Relaxed structures from a DFT study of ZrCl4 adsorbed on bare AlN(10-10)

They can include metastable forms and reference structures, such as a clean host or a free molecule. Learned potentials proposed many of the starting structures, and made any amorphous part.

A slab (Al48Cl4N48Zr), relaxed in r2SCAN+rVV10 with the first 48 atoms held:
101
Lattice="10.556 0 0 -4.6852 8.7729 0 0 0 30" pbc="T T F"
N 8.3 0.931 5.001
N 0.482 2.393 5
N 3.22 3.856 5
N 5.958 5.318 5
N -1.861 6.78 5
N 0.877 8.242 5
Al 1.306 0.851 5.201
Al 4.044 2.313 5.201
Al 6.782 3.775 5.202
Al -1.037 5.237 5.201
Al 1.701 6.699 5.201
Al 4.439 8.161 5.201
Al 6.656 0.716 5.763
N 3.024 0.928 5.84
Al -1.162 2.178 5.763
N 5.762 2.39 5.841
Al 1.576 3.64 5.763
N -2.057 3.853 5.841
Al 4.313 5.102 5.763
N 0.681 5.315 5.84
Al -3.505 6.564 5.763
N 3.419 6.777 5.84
Al -0.767 8.026 5.763
N -4.399 8.239 5.84
N 6.92 0.221 7.64
N -0.898 1.683 7.64
N 1.84 3.146 7.64
N 4.577 4.608 7.64
N -3.241 6.07 7.64
N -0.503 7.532 7.64
Al -0.009 0.019 7.68
Al 2.728 1.482 7.68
Al 5.466 2.944 7.681
Al -2.352 4.406 7.681
Al 0.386 5.868 7.68
Al 3.123 7.33 7.68
Al 5.277 0.003 8.512
N 1.644 0.218 8.535
Al 8.015 1.465 8.512
N 4.381 1.681 8.535
Al 0.197 2.927 8.512
N 7.119 3.143 8.536
Al 2.934 4.389 8.512
N -0.699 4.605 8.535
Al 5.673 5.851 8.512
N 2.038 6.067 8.535
Al -2.146 7.314 8.512
N 4.777 7.529 8.535
Al 1.378 0.758 10.301
N 8.295 0.96 10.329
N 0.461 2.414 10.329
Al 6.832 3.656 10.347
N 3.199 3.877 10.336
Al -0.966 5.129 10.346
N 5.942 5.332 10.321
N -1.864 6.801 10.32
Al 4.476 8.05 10.301
N 0.87 8.271 10.336
Al 4.095 2.196 10.357
Al 1.769 6.591 10.356
N -4.396 8.233 11.092
Al 6.649 0.762 11.212
N 2.982 0.942 11.244
Al -1.204 2.256 11.206
N 5.733 2.413 11.224
Al 1.54 3.671 11.212
N -2.083 3.902 11.201
Al 4.303 5.134 11.199
N 0.677 5.351 11.224
Al -3.501 6.556 11.194
N 3.431 6.819 11.244
Al -0.788 8.052 11.199
Al -0.031 0.058 12.759
N 6.956 0.211 13.042
N -0.899 1.685 13.022
N 1.828 3.109 13.042
N 4.578 4.601 13.03
N -3.232 6.052 13.022
N -0.499 7.527 13.029
Al 2.724 1.451 13.098
Al 5.477 2.903 13.099
Al -2.329 4.362 13.084
Al 0.412 5.836 13.099
Al 3.15 7.315 13.098
Al 5.232 0.114 13.68
Al 2.867 4.488 13.68
N 1.506 0.128 13.843
N 7.112 3.14 13.838
N -0.694 4.609 13.837
Al 5.68 5.829 13.837
Al -2.133 7.293 13.836
N 4.928 7.593 13.843
N 4.364 1.643 13.861
Al 7.96 1.573 13.868
Al 0.138 3.032 13.868
N 2.079 6.06 13.861
Zr -4.5 8.427 15.389
Cl 8.382 0.662 15.989
Cl 0.664 2.175 15.988
Cl 5.616 5.876 16.113
Cl -2.138 7.373 16.112

A slab (Al48Cl4N48Zr), relaxed in r2SCAN+rVV10 with the first 48 atoms held:
101
Lattice="10.556 0 0 -4.6852 8.7729 0 0 0 30" pbc="T T F"
N 8.3 0.931 5.001
N 0.482 2.393 5
N 3.22 3.856 5
N 5.958 5.318 5
N -1.861 6.78 5
N 0.877 8.242 5
Al 1.306 0.851 5.201
Al 4.044 2.313 5.201
Al 6.782 3.775 5.202
Al -1.037 5.237 5.201
Al 1.701 6.699 5.201
Al 4.439 8.161 5.201
Al 6.656 0.716 5.763
N 3.024 0.928 5.84
Al -1.162 2.178 5.763
N 5.762 2.39 5.841
Al 1.576 3.64 5.763
N -2.057 3.853 5.841
Al 4.313 5.102 5.763
N 0.681 5.315 5.84
Al -3.505 6.564 5.763
N 3.419 6.777 5.84
Al -0.767 8.026 5.763
N -4.399 8.239 5.84
N 6.92 0.221 7.64
N -0.898 1.683 7.64
N 1.84 3.146 7.64
N 4.577 4.608 7.64
N -3.241 6.07 7.64
N -0.503 7.532 7.64
Al -0.009 0.019 7.68
Al 2.728 1.482 7.68
Al 5.466 2.944 7.681
Al -2.352 4.406 7.681
Al 0.386 5.868 7.68
Al 3.123 7.33 7.68
Al 5.277 0.003 8.512
N 1.644 0.218 8.535
Al 8.015 1.465 8.512
N 4.381 1.681 8.535
Al 0.197 2.927 8.512
N 7.119 3.143 8.536
Al 2.934 4.389 8.512
N -0.699 4.605 8.535
Al 5.673 5.851 8.512
N 2.038 6.067 8.535
Al -2.146 7.314 8.512
N 4.777 7.529 8.535
Al 1.381 0.735 10.341
N 8.277 0.935 10.305
N 0.487 2.415 10.308
Al 6.822 3.665 10.317
N 3.217 3.885 10.334
Al -0.969 5.144 10.316
N 5.953 5.343 10.329
N -1.876 6.8 10.327
Al 4.491 8.033 10.342
N 0.859 8.264 10.341
Al 4.12 2.204 10.358
Al 1.747 6.581 10.364
Al 9.385 2.175 11.131
N -2.055 3.858 11.139
Al 6.649 0.747 11.211
N 3.023 0.965 11.217
Al 1.561 3.673 11.184
Al 4.308 5.15 11.212
Al -3.53 6.618 11.214
N 3.385 6.799 11.222
Al -0.799 8.056 11.214
N -4.414 8.266 11.18
N 5.778 2.43 11.254
N 0.632 5.323 11.27
N 9.651 1.659 12.907
Al 8.201 4.39 12.857
N 1.844 3.148 13.03
N 4.611 4.596 13.034
N -3.213 6.048 13.045
N -0.518 7.498 13.043
Al 5.873 8.75 13.035
N 6.933 0.23 13.058
Al 2.756 1.457 13.086
Al 5.499 2.929 13.123
Al 0.378 5.838 13.15
Al 3.136 7.301 13.101
Al 5.209 0.106 13.683
Al 0.157 2.904 13.668
Al 2.895 4.513 13.676
N 1.62 0.256 13.805
Al 8.053 1.495 13.82
N 4.78 7.53 13.802
N 4.409 1.672 13.863
N 7.229 3.186 13.927
N 2.03 6.04 13.876
Al 5.618 5.963 13.852
Al -2.22 7.453 13.865
N -0.785 4.467 14.001
Zr 8.273 4.207 15.581
Cl 8.866 1.621 15.917
Cl 5.921 5.173 15.996
Cl -1.744 6.755 15.954
Cl -1.771 4.083 17.899
